Relaxed surfaces of Sc3Nb2B8SbIn (P3m1)

Miller indices refer to the conventional cell with roughly a = 3.1 Å, c = 21.7 Å. A slab's termination, or an adsorbate's site, needn't be the most stable one. Unless it was free, the lattice is the bulk crystal's, which may come from another functional.

A (0001) slab (8 B, 1 In, 2 Nb, 1 Sb and 3 Sc atoms), relaxed in r2SCAN with the first 7 atoms held:
15
Lattice="3.1326 0 0 -1.5663 2.7129 0 0 0 33.4842" pbc="T T F"
Nb 0 0 13.363
B 1.566 0.904 15.039
B 0 1.809 15.044
Sc 0 0 16.79
B 1.566 0.904 18.541
B 0 1.809 18.54
Nb 0 0 20.219
In 0 1.809 7.388
Sc 0 0 10.011
B 1.566 0.904 11.671
B 0 1.809 11.682
B 1.566 0.904 21.911
B 0 1.809 21.896
Sc 0 0 23.562
Sb 0 1.809 26.09

A (11-20) slab (56 B, 7 In, 14 Nb, 7 Sb and 21 Sc atoms), relaxed in r2SCAN:
105
Lattice="5.4258 0 0 0 21.6422 0 0 0 24.2978" pbc="T T F"
Sb 4.498 9.036 6.767
Sc 2.759 6.454 7.081
In 4.496 12.048 7.144
Sc 2.704 15.22 7.127
Sc 2.711 0.011 7.373
B 0.879 4.973 7.49
B 4.574 4.966 7.498
B 0.862 16.669 7.501
B 4.545 16.662 7.5
B 0.859 1.849 7.571
B 4.574 1.845 7.574
Nb 2.72 3.4 7.567
Nb 2.707 18.258 7.574
B 0.847 19.807 7.573
B 4.563 19.808 7.575
Sb 1.87 9.187 8.193
In 1.802 12.326 8.642
Sc 0.008 6.833 8.841
Sc 5.419 14.849 8.876
Sc 5.423 0.013 9.024
B 1.82 5.12 8.991
B 3.62 5.139 8.999
B 1.805 16.54 9.004
B 3.6 16.529 9.007
B 1.817 1.772 9.054
B 3.613 1.773 9.056
Nb 0.002 3.46 9.061
Nb 5.414 18.197 9.058
B 1.807 19.894 9.055
B 3.605 19.893 9.057
In 4.546 12.25 10.444
Sc 2.699 6.892 10.489
Sb 4.526 9.297 10.53
Sc 2.695 14.78 10.521
Sc 2.709 0.013 10.603
B 0.91 1.792 10.615
B 4.517 1.789 10.615
Nb 2.715 3.495 10.61
B 0.91 5.218 10.571
B 4.516 5.202 10.577
B 0.897 16.457 10.58
B 4.505 16.465 10.581
Nb 2.702 18.176 10.611
B 0.902 19.876 10.615
B 4.509 19.878 10.615
Sc 5.422 0.014 12.149
B 1.811 1.796 12.149
B 3.616 1.798 12.149
Nb 0.001 3.52 12.149
B 1.815 5.212 12.149
B 3.615 5.229 12.149
Sc 0.024 6.882 12.149
Sb 1.916 9.303 12.149
In 1.8 12.25 12.149
Sc 5.412 14.777 12.149
B 3.602 16.45 12.149
B 1.8 16.456 12.149
Nb 5.417 18.153 12.149
B 1.802 19.872 12.149
B 3.609 19.872 12.149
Sc 2.709 0.013 13.695
B 0.91 1.792 13.682
B 4.517 1.789 13.682
Nb 2.715 3.495 13.688
B 0.91 5.218 13.727
B 4.516 5.202 13.721
B 0.897 16.457 13.718
B 4.505 16.465 13.717
Nb 2.702 18.176 13.687
B 0.902 19.876 13.683
B 4.509 19.878 13.683
Sc 2.699 6.892 13.808
Sb 4.526 9.297 13.767
Sc 2.695 14.78 13.776
In 4.546 12.25 13.854
B 1.817 1.772 15.244
B 3.613 1.773 15.242
Nb 0.002 3.46 15.237
Nb 5.414 18.197 15.239
B 1.807 19.894 15.243
B 3.605 19.893 15.241
Sc 5.423 0.013 15.274
B 1.82 5.12 15.307
B 3.62 5.139 15.299
B 1.805 16.54 15.293
B 3.6 16.529 15.29
Sc 5.419 14.849 15.421
Sc 0.008 6.833 15.457
In 1.802 12.326 15.656
Sb 1.87 9.187 16.105
B 0.859 1.849 16.726
B 4.574 1.845 16.724
Nb 2.72 3.4 16.731
Nb 2.707 18.258 16.724
B 0.847 19.807 16.725
B 4.563 19.808 16.723
B 0.879 4.973 16.808
B 4.574 4.966 16.799
B 0.862 16.669 16.797
B 4.545 16.662 16.798
Sc 2.711 0.011 16.924
Sc 2.759 6.454 17.216
In 4.496 12.048 17.154
Sc 2.704 15.22 17.17
Sb 4.498 9.036 17.53

A (11-23) slab (56 B, 7 In, 14 Nb, 7 Sb and 21 Sc atoms), relaxed in r2SCAN with the first 43 atoms held:
105
Lattice="5.4258 0 0 2.7129 22.1464 0 0 0 25.6902" pbc="T T F"
B 1.809 4.326 10.867
B 3.617 4.339 10.87
In 4.521 11.689 10.863
B 3.617 19.438 10.943
B 7.234 19.443 10.944
Sc 5.426 5.96 11.222
Sc 5.426 21.149 11.314
Sc 2.713 14.189 11.406
B 0.904 0.713 11.686
B 4.521 0.713 11.686
Sb 1.809 8.368 11.745
B 4.521 15.826 11.761
B 6.33 15.815 11.759
Nb 2.713 2.354 12.042
Nb 2.713 17.467 12.118
B 0.904 4.006 12.401
B 4.521 3.994 12.398
In 1.809 11.357 12.394
B 4.521 19.11 12.474
B 6.33 19.106 12.473
Sc 2.713 5.628 12.753
Sc 2.713 20.816 12.845
Sc 5.426 13.857 12.937
B 1.809 0.38 13.216
B 3.617 0.381 13.216
Sb 4.521 8.036 13.276
B 3.617 15.483 13.29
B 7.234 15.494 13.292
Nb 5.426 2.021 13.573
Nb 5.426 17.135 13.648
B 1.809 3.662 13.929
B 3.617 3.674 13.931
In 4.521 11.025 13.924
B 3.617 18.773 14.004
B 7.234 18.778 14.005
Sc 5.426 5.295 14.283
Sc 5.426 20.484 14.375
Sc 2.713 13.525 14.467
B 0.904 0.048 14.747
B 4.521 0.048 14.747
Sb 1.809 7.704 14.806
B 4.521 15.162 14.823
B 6.33 15.151 14.82
Nb 5.433 3.31 7.655
B 1.845 4.742 7.827
B 3.598 4.756 7.83
Sc 5.452 6.39 7.831
In 4.275 12.589 7.872
Sb 1.692 8.96 8.139
Sc 2.714 15.256 8.122
B 3.496 20.058 8.116
B 7.356 20.06 8.111
Sc 5.428 21.825 8.209
B 0.888 1.472 8.729
B 4.542 1.47 8.727
B 4.563 16.622 8.796
B 6.293 16.612 8.799
Nb 2.711 2.98 9.05
In 1.653 11.89 8.973
Nb 2.723 18.144 9.121
B 0.899 4.669 9.348
B 4.535 4.651 9.342
B 4.556 19.743 9.37
B 6.302 19.745 9.372
Sb 4.519 8.739 9.54
Sc 2.72 6.305 9.553
Sc 5.442 14.575 9.813
Sc 2.713 21.524 9.797
B 1.806 1.014 10.156
B 3.622 1.016 10.157
B 3.624 16.157 10.237
B 7.237 16.159 10.233
Nb 5.426 2.689 10.564
Nb 5.429 17.802 10.599
Nb 2.715 1.681 15.077
Nb 2.714 16.798 15.127
B 0.918 3.339 15.461
B 4.52 3.327 15.462
B 4.519 18.468 15.535
B 6.333 18.467 15.534
In 1.799 10.684 15.664
Sc 2.717 4.943 15.938
Sc 2.713 20.106 15.895
Sc 5.422 13.189 16.123
B 1.817 14.824 16.338
B 3.607 14.815 16.333
B 4.554 21.882 16.32
B 6.302 21.884 16.318
Nb 5.433 1.338 16.568
Nb 5.422 16.494 16.649
B 1.866 2.835 16.883
B 3.584 2.852 16.887
B 3.599 18.014 16.967
B 7.253 18.013 16.968
Sb 4.518 7.106 17.099
In 4.494 10.195 17.111
Sc 5.427 19.801 17.484
Sc 5.472 4.259 17.601
B 3.498 21.575 17.577
B 7.357 21.578 17.576
Sc 2.719 13.111 17.828
B 4.544 14.704 17.851
B 6.307 14.708 17.853
Nb 2.712 16.162 18.027
Sb 1.763 6.569 18.381

A (11-22) slab (56 B, 7 In, 14 Nb, 7 Sb and 21 Sc atoms), relaxed in r2SCAN with the first 40 atoms held:
105
Lattice="5.4258 0 0 0 21.8677 0 0 0 25.5108" pbc="T T F"
Sc 2.713 20.745 10.801
In 1.809 11.277 11.013
B 0.904 0.61 11.052
B 4.521 0.61 11.052
Nb 2.713 2.272 11.292
Sc 0 13.809 11.38
B 0.904 3.945 11.535
B 4.521 3.933 11.533
B 1.809 15.467 11.62
B 3.617 15.456 11.618
Sc 2.713 5.587 11.772
Nb 0 17.129 11.86
Sb 4.521 8.026 12.125
B 1.809 18.793 12.101
B 3.617 18.788 12.1
Sc 0 20.521 12.351
B 1.809 0.385 12.602
B 3.617 0.386 12.602
In 4.521 11.053 12.563
Nb 0 2.047 12.842
Sc 2.713 13.585 12.93
B 1.809 3.708 13.083
B 3.617 3.721 13.085
B 0.904 15.232 13.168
B 4.521 15.243 13.17
Sc 0 5.363 13.322
Nb 2.713 16.905 13.41
Sb 1.809 7.802 13.675
B 0.904 18.564 13.651
B 4.521 18.569 13.651
Sc 2.713 20.296 13.901
In 1.809 10.828 14.114
B 0.904 0.161 14.152
B 4.521 0.161 14.152
Nb 2.713 1.823 14.393
Sc 0 13.36 14.48
B 0.904 3.496 14.635
B 4.521 3.484 14.633
B 1.809 15.018 14.72
B 3.617 15.007 14.718
Sb 1.942 8.726 7.126
Sc 2.714 21.302 7.644
In 1.889 11.681 7.734
B 0.777 19.394 7.687
B 4.647 19.395 7.688
B 0.865 1.14 8.051
B 4.567 1.141 8.053
Sc 0.013 14.579 8.069
Nb 2.717 2.676 8.285
Sc 2.724 5.786 8.275
B 4.562 4.247 8.462
B 0.873 4.251 8.464
Sb 4.645 8.597 8.471
B 1.845 16.009 8.606
B 3.58 16.012 8.609
Nb 0.003 17.569 8.832
B 1.839 19.207 8.953
B 3.588 19.205 8.954
In 4.549 11.529 9.342
Sc 0.001 21.008 9.264
B 1.814 0.834 9.519
B 3.614 0.834 9.52
Sc 2.714 14.03 9.739
Nb 5.424 2.498 9.759
B 1.816 4.142 9.965
B 3.611 4.159 9.969
Sc 5.418 5.845 10.098
Sb 1.92 8.273 10.097
B 0.909 15.663 10.077
B 4.517 15.672 10.075
Nb 2.712 17.341 10.311
B 0.905 19.008 10.56
B 4.521 19.009 10.56
Nb 0 16.675 14.907
Sc 2.687 5.137 14.966
B 1.805 18.375 15.207
B 3.621 18.371 15.205
Sb 4.393 7.604 15.359
Sc 0 20.064 15.477
B 1.813 21.782 15.68
B 3.612 21.781 15.679
Nb 5.42 1.568 15.917
In 4.654 10.695 16.033
B 1.812 3.191 16.2
B 3.615 3.206 16.196
Sc 2.712 13.148 16.157
B 0.891 14.787 16.252
B 4.529 14.801 16.255
Nb 2.706 16.487 16.452
Sc 0.004 4.882 16.552
B 0.88 18.02 16.659
B 4.544 18.021 16.66
Sc 2.714 19.898 17.107
B 0.864 21.643 17.173
B 4.562 21.637 17.167
In 1.924 9.91 17.315
Nb 2.713 1.292 17.381
Sb 2.399 6.89 17.606
B 0.858 2.846 17.666
B 4.566 2.867 17.662
B 1.831 14.777 17.771
B 3.589 14.786 17.772
Nb 5.423 16.257 17.844
Sc 5.413 13.228 17.881
Sc 2.705 4.145 18.283

A (11-22) slab (56 B, 7 In, 14 Nb, 7 Sb and 21 Sc atoms), relaxed in r2SCAN with the first 40 atoms held:
105
Lattice="5.4258 0 0 0 21.8677 0 0 0 25.5105" pbc="T T F"
B 1.809 4.606 10.791
B 3.617 4.618 10.792
B 0.904 16.129 10.876
B 4.521 16.14 10.878
Sc 0 6.26 11.03
Nb 2.713 17.802 11.118
Sb 1.809 8.699 11.383
B 0.904 19.461 11.358
B 4.521 19.466 11.359
Sc 2.713 21.194 11.609
In 1.809 11.726 11.821
B 0.904 1.059 11.86
B 4.521 1.058 11.86
Nb 2.713 2.72 12.1
Sc 0 14.258 12.188
B 0.904 4.394 12.343
B 4.521 4.381 12.341
B 1.809 15.916 12.428
B 3.617 15.905 12.426
Sc 2.713 6.036 12.58
Nb 0 17.578 12.668
Sb 4.521 8.475 12.933
B 1.809 19.242 12.909
B 3.617 19.237 12.908
Sc 0 20.969 13.159
B 1.809 0.834 13.41
B 3.617 0.834 13.41
In 4.521 11.502 13.371
Nb 0 2.496 13.651
Sc 2.713 14.034 13.738
B 1.809 4.157 13.891
B 3.617 4.169 13.893
B 0.904 15.68 13.976
B 4.521 15.692 13.978
Sc 0 5.811 14.13
Nb 2.713 17.353 14.218
Sb 1.809 8.251 14.484
B 0.904 19.013 14.459
B 4.521 19.017 14.459
Sc 2.713 20.745 14.709
Sc 2.679 15.379 7.316
Sc 0.045 6.475 7.633
Nb 0.011 3.384 7.659
B 1.85 4.831 7.735
B 3.603 4.846 7.734
Sb 1.757 9.123 7.694
B 4.548 16.7 7.845
B 0.863 16.72 7.852
Nb 2.711 18.294 8.131
B 0.862 19.84 8.34
B 4.562 19.842 8.341
Sc 2.714 21.59 8.403
In 1.795 12.103 8.519
B 4.548 1.614 8.849
B 0.883 1.616 8.851
Sc 0.01 14.768 8.998
Nb 2.717 3.143 9.064
Sb 4.521 8.966 9.093
B 4.539 4.839 9.247
B 0.902 4.856 9.253
Sc 2.722 6.511 9.341
B 1.812 16.403 9.327
B 3.609 16.394 9.324
Nb 5.421 18.039 9.576
B 1.813 19.701 9.826
B 3.611 19.701 9.827
In 4.471 11.881 10.047
Sc 0 21.428 10.03
B 1.805 1.252 10.302
B 3.623 1.254 10.302
Nb 0.001 2.956 10.603
Sc 2.718 14.454 10.575
B 0.906 0.609 14.948
B 4.523 0.607 14.949
In 1.911 11.322 15.047
Nb 2.715 2.265 15.182
B 4.521 3.935 15.443
B 0.914 3.952 15.442
Sc 5.424 13.801 15.384
B 1.815 15.482 15.539
B 3.609 15.473 15.535
Sc 2.716 5.586 15.804
Nb 5.423 17.124 15.757
B 1.812 18.789 15.992
B 3.613 18.789 15.99
Sc 0 20.479 16.247
B 1.841 0.404 16.556
B 3.59 0.407 16.555
Nb 0.008 2.034 16.673
B 1.866 3.56 16.893
B 3.58 3.574 16.896
Sb 4.566 7.794 16.858
In 4.591 11.015 16.881
B 0.869 15.363 17.037
B 4.552 15.357 17.039
Sc 2.712 13.844 17.18
Nb 2.714 16.941 17.222
Sc 0.034 4.994 17.513
B 0.862 18.483 17.458
B 4.563 18.482 17.455
B 0.78 0.217 17.823
B 4.648 0.22 17.823
Sc 2.714 20.186 17.87
In 1.843 10.222 18.082
Sb 1.8 7.293 18.251

A (11-21) slab (56 B, 7 In, 14 Nb, 7 Sb and 21 Sc atoms), relaxed in r2SCAN with the first 41 atoms held:
105
Lattice="5.4258 0 0 2.7129 21.6988 0 0 0 25.6575" pbc="T T F"
In 1.809 12.043 10.795
Sc 5.426 14.595 10.98
B 3.617 16.255 11.1
B 7.234 16.266 11.101
Nb 5.426 17.941 11.222
B 3.617 19.613 11.343
B 7.234 19.618 11.343
Sc 5.426 21.359 11.469
B 0.904 1.406 11.596
B 4.521 1.406 11.596
Nb 2.713 3.081 11.717
B 0.904 4.767 11.839
B 4.521 4.755 11.838
Sc 2.713 6.422 11.959
Sb 4.521 8.88 12.137
In 4.521 11.93 12.357
Sc 2.713 14.482 12.542
B 6.33 16.142 12.662
B 4.521 16.153 12.663
Nb 2.713 17.828 12.784
B 4.521 19.505 12.906
B 6.33 19.5 12.905
Sc 2.713 21.246 13.032
B 1.809 1.293 13.158
B 3.617 1.293 13.158
Nb 5.426 2.968 13.279
B 1.809 4.642 13.4
B 3.617 4.654 13.401
Sc 5.426 6.309 13.521
Sb 1.809 8.767 13.699
In 1.809 11.817 13.92
Sc 5.426 14.369 14.104
B 3.617 16.029 14.224
B 7.234 16.04 14.225
Nb 5.426 17.714 14.346
B 3.617 19.387 14.467
B 7.234 19.391 14.468
Sc 5.426 21.133 14.594
B 0.904 1.18 14.72
B 4.521 1.18 14.72
Nb 2.713 2.855 14.841
Sb 1.938 9.202 7.108
In 1.866 12.205 7.509
Sc 5.435 15.184 7.6
B 3.586 16.618 8.04
B 7.267 16.615 8.039
Nb 5.43 18.207 8.2
Sc 5.425 21.593 8.231
B 3.571 19.746 8.299
B 7.281 19.747 8.301
Sc 2.723 6.366 8.45
Sb 4.639 9.174 8.46
B 0.86 1.708 8.564
B 4.572 1.709 8.566
Nb 2.716 3.258 8.683
B 0.876 4.844 8.753
B 4.56 4.839 8.751
In 4.545 12.194 9.088
Sc 2.717 14.725 9.321
B 4.53 16.407 9.532
B 6.324 16.4 9.535
Nb 2.712 18.052 9.683
B 4.526 19.737 9.79
B 6.326 19.736 9.792
Sc 2.713 21.476 9.881
B 1.814 1.513 10.04
B 3.613 1.513 10.041
Sb 1.916 8.977 10.097
Nb 5.424 3.19 10.175
B 1.816 4.845 10.258
B 3.611 4.86 10.26
Sc 5.418 6.552 10.261
B 4.509 4.538 14.984
B 0.901 4.558 14.987
Sc 2.685 6.203 15.182
Sb 4.421 8.684 15.372
Sc 2.717 14.264 15.765
B 4.527 15.965 15.798
B 6.322 15.954 15.795
In 4.735 11.852 15.932
Nb 2.709 17.609 15.883
B 4.525 19.286 16.019
B 6.326 19.286 16.017
Sc 2.712 21.013 16.177
B 1.811 1.04 16.265
B 3.612 1.039 16.264
Nb 5.419 2.715 16.369
B 1.808 4.341 16.558
B 3.61 4.355 16.552
Sc 5.422 6.058 16.801
In 1.988 11.021 17.144
B 7.267 15.938 17.302
B 3.579 15.954 17.301
Nb 5.426 17.554 17.372
B 3.571 19.078 17.499
B 7.28 19.078 17.498
Sc 5.413 14.519 17.566
Sb 2.446 8.086 17.702
B 0.858 1.027 17.766
B 4.564 1.019 17.759
Sc 5.426 20.886 17.829
Nb 2.711 2.519 17.865
B 0.857 4.097 18.042
B 4.562 4.118 18.036
Sc 2.703 5.415 18.591

A (11-23) slab (56 B, 7 In, 14 Nb, 7 Sb and 21 Sc atoms), relaxed in r2SCAN with the first 47 atoms held:
105
Lattice="5.4258 0 0 2.7129 22.1464 0 0 0 28.0268" pbc="T T F"
Nb 5.426 2.021 11.69
Nb 5.426 17.135 11.766
B 1.809 3.662 12.046
B 3.617 3.674 12.049
In 4.521 11.025 12.042
B 3.617 18.773 12.121
B 7.234 18.778 12.123
Sc 5.426 5.295 12.401
Sc 5.426 20.484 12.493
Sc 2.713 13.525 12.585
B 0.904 0.048 12.864
B 4.521 0.048 12.864
Sb 1.809 7.704 12.924
B 4.521 15.162 12.94
B 6.33 15.151 12.938
Nb 2.713 1.689 13.221
Nb 2.713 16.803 13.296
B 0.904 3.342 13.579
B 4.521 3.329 13.577
In 1.809 10.692 13.573
B 4.521 18.446 13.653
B 6.33 18.441 13.652
Sc 2.713 4.963 13.931
Sc 2.713 20.152 14.024
Sc 5.426 13.192 14.115
B 4.521 21.862 14.395
B 6.33 21.863 14.395
Sb 4.521 7.371 14.454
B 3.617 14.818 14.468
B 7.234 14.829 14.471
Nb 5.426 1.357 14.751
Nb 5.426 16.47 14.827
B 1.809 2.997 15.107
B 3.617 3.009 15.11
In 4.521 10.36 15.103
B 3.617 18.109 15.183
B 7.234 18.113 15.184
Sc 5.426 4.631 15.462
Sc 2.713 12.86 15.646
Sc 5.426 19.819 15.554
B 3.617 21.53 15.926
B 7.234 21.53 15.926
Sb 1.809 7.039 15.985
B 4.521 14.497 16.001
B 6.33 14.486 15.999
Nb 2.713 1.025 16.282
Nb 2.713 16.138 16.358
In 1.515 12.257 7.462
Sc 5.431 15.031 7.731
B 3.582 16.341 8.433
B 7.274 16.358 8.423
In 4.403 11.783 8.647
Nb 5.427 17.874 8.816
B 3.572 19.365 9.141
B 7.284 19.358 9.13
Sc 5.425 21.197 9.325
Sc 2.721 14.296 9.432
B 0.862 0.796 9.904
B 4.567 0.793 9.908
B 4.53 15.897 9.867
B 6.325 15.896 9.867
Nb 2.717 2.324 10.259
In 1.766 11.262 10.339
Nb 2.716 17.492 10.276
Sb 3.387 8.808 10.504
B 0.865 3.915 10.563
B 4.558 3.912 10.566
Sc 2.705 5.428 10.583
B 4.527 19.135 10.61
B 6.325 19.13 10.609
Sc 2.713 20.84 10.938
Sc 5.428 13.866 10.97
B 1.815 0.382 11.337
B 3.612 0.382 11.339
B 3.624 15.485 11.402
B 7.229 15.489 11.4
B 4.514 2.649 16.648
B 0.908 2.668 16.657
B 4.527 17.777 16.708
B 6.325 17.776 16.706
In 1.797 9.996 16.764
Sc 2.702 4.276 17.088
Sc 2.713 19.467 17.105
B 4.529 21.164 17.438
B 6.326 21.165 17.437
Sc 5.43 12.762 17.49
B 1.844 14.27 17.489
B 3.578 14.268 17.481
Nb 5.425 0.645 17.764
Nb 5.429 15.842 17.788
Sb 4.514 6.624 18.041
B 3.571 17.37 18.138
B 7.278 17.368 18.14
B 1.818 2.223 18.185
B 3.616 2.246 18.183
Sc 5.436 3.799 18.683
Sc 5.427 19.1 18.724
B 3.577 20.925 18.915
B 7.283 20.925 18.913
Nb 2.717 0.253 19.239
B 0.88 1.736 19.625
B 4.563 1.738 19.617
Sb 1.903 5.989 19.64
Sc 2.737 3.125 20.321
Sb 4.538 5.61 20.918

A (01-13) slab (40 B, 5 In, 10 Nb, 5 Sb and 15 Sc atoms), relaxed in r2SCAN with the first 39 atoms held:
75
Lattice="3.1326 0 0 -1.5663 23.1219 0 0 0 30.1841" pbc="T T F"
B 0 21.164 12.194
B 0 5.429 12.315
Sc 0 15.819 12.272
Sc 0 -0.001 12.424
B 1.566 17.705 12.529
Sc 1.566 7.3 12.577
Sb 0 9.925 12.556
B 1.566 1.956 12.654
B 0 18.013 13.379
B 0 2.275 13.501
Nb 1.566 19.913 13.63
Nb 1.566 4.164 13.756
B 0 21.805 13.885
B 0 6.053 14.012
In 1.566 13.742 14.019
B 1.566 22.119 14.733
Sc 1.566 16.774 14.811
B 1.566 6.384 14.854
Sc 1.566 0.954 14.963
Sc 0 8.255 15.116
Sb 1.566 10.88 15.095
B 0 18.66 15.068
B 0 2.911 15.194
B 1.566 18.968 15.918
B 1.566 3.229 16.04
Nb 0 20.868 16.17
Nb 0 5.119 16.295
B 1.566 22.76 16.424
B 1.566 7.008 16.551
In 0 14.697 16.558
B 0 23.074 17.272
B 0 7.339 17.393
Sc 0 17.729 17.35
Sc 0 1.909 17.503
Sb 0 11.835 17.634
B 1.566 19.615 17.607
B 1.566 3.866 17.733
Sc 1.566 9.21 17.656
B 0 19.923 18.458
B 1.566 16.12 7.72
B 0 16.278 8.193
Nb 1.566 18.147 8.7
B 0 19.866 8.957
B 1.566 20.292 9.62
Sc 1.566 14.89 9.65
Sc 0 22.266 9.852
B 0 16.785 9.986
B 0 1.051 10.264
B 1.566 17.098 10.836
B 1.566 1.415 10.87
Nb 0 18.995 11.158
Nb 0 3.218 11.348
B 1.566 20.893 11.338
In 0 12.739 11.384
B 1.566 4.985 11.601
B 0 4.165 18.596
Nb 1.566 21.859 18.599
Nb 1.566 6.064 18.776
B 1.566 0.522 19.044
B 0 7.936 19.094
In 1.566 15.684 19.231
B 0 0.896 19.673
B 1.566 8.294 19.912
Sc 1.566 18.861 19.965
Sc 1.566 2.798 20.081
Sc 0 10.193 20.209
B 0 4.79 20.329
Sb 1.566 12.836 20.601
B 1.566 5.261 20.986
Nb 0 6.992 21.227
B 1.566 8.794 21.673
In 0 16.814 21.694
B 0 9.159 22.348
Sc 1.566 10.782 23.051
Sb 0 13.463 23.208

A (10-13) slab (40 B, 5 In, 10 Nb, 5 Sb and 15 Sc atoms), relaxed in r2SCAN with the first 31 atoms held:
75
Lattice="3.1326 0 0 1.5663 23.1219 0 0 0 29.0807" pbc="T T F"
B 1.566 3.201 12.277
B 1.566 18.936 12.398
Nb 3.133 1.3 12.529
Nb 3.133 17.049 12.654
B 3.133 22.531 12.784
Sb 3.133 7.379 12.882
B 1.566 15.159 12.91
B 1.566 22.213 13.63
Sc 3.133 4.435 13.708
B 3.133 14.83 13.752
Sc 3.133 20.256 13.861
B 1.566 2.552 13.966
In 3.133 10.241 13.959
Sc 1.566 12.954 14.013
B 1.566 18.304 14.093
B 3.133 2.246 14.817
B 3.133 17.981 14.937
Nb 1.566 0.345 15.068
Nb 1.566 16.094 15.194
B 1.566 21.576 15.323
Sb 1.566 6.424 15.422
B 3.133 14.204 15.449
Sc 1.566 3.48 16.247
B 3.133 21.258 16.17
B 1.566 13.875 16.291
Sc 1.566 19.302 16.4
B 3.133 1.597 16.505
In 1.566 9.286 16.498
Sc 3.133 11.999 16.552
B 3.133 17.349 16.632
B 1.566 1.291 17.356
Nb 3.133 3.043 7.648
B 1.566 1.354 7.827
B 3.133 0.938 8.507
Sc 3.133 6.184 8.457
Sc 3.133 22.083 8.773
B 1.566 4.371 8.881
B 1.566 20.189 9.186
B 3.133 4.132 9.737
Sb 1.566 8.355 9.703
B 3.133 19.817 9.786
Nb 1.566 2.236 10.05
B 3.133 0.319 10.24
Nb 1.566 18.027 10.24
B 3.133 16.263 10.463
B 1.566 0.022 11.08
Sc 1.566 5.436 11.099
B 1.566 15.8 11.113
In 1.566 11.125 11.195
B 3.133 3.514 11.446
Sc 3.133 13.974 11.388
Sc 1.566 21.216 11.369
B 3.133 19.246 11.578
B 1.566 17.039 17.491
Nb 1.566 22.465 17.57
Nb 3.133 15.148 17.676
B 3.133 20.623 17.913
B 1.566 13.279 17.99
Sb 3.133 5.463 18.167
B 1.566 20.273 18.58
B 3.133 12.925 18.81
Sc 3.133 2.556 18.936
Sc 3.133 18.401 18.982
B 1.566 0.559 19.083
Sc 1.566 11.019 19.086
In 3.133 8.388 19.158
B 1.566 16.404 19.221
B 3.133 0.347 19.555
B 3.133 15.944 19.885
Nb 1.566 14.217 20.131
B 3.133 12.398 20.568
Sb 1.566 4.533 20.77
B 1.566 12.023 21.229
In 1.566 7.579 21.711
Sc 3.133 10.379 21.898
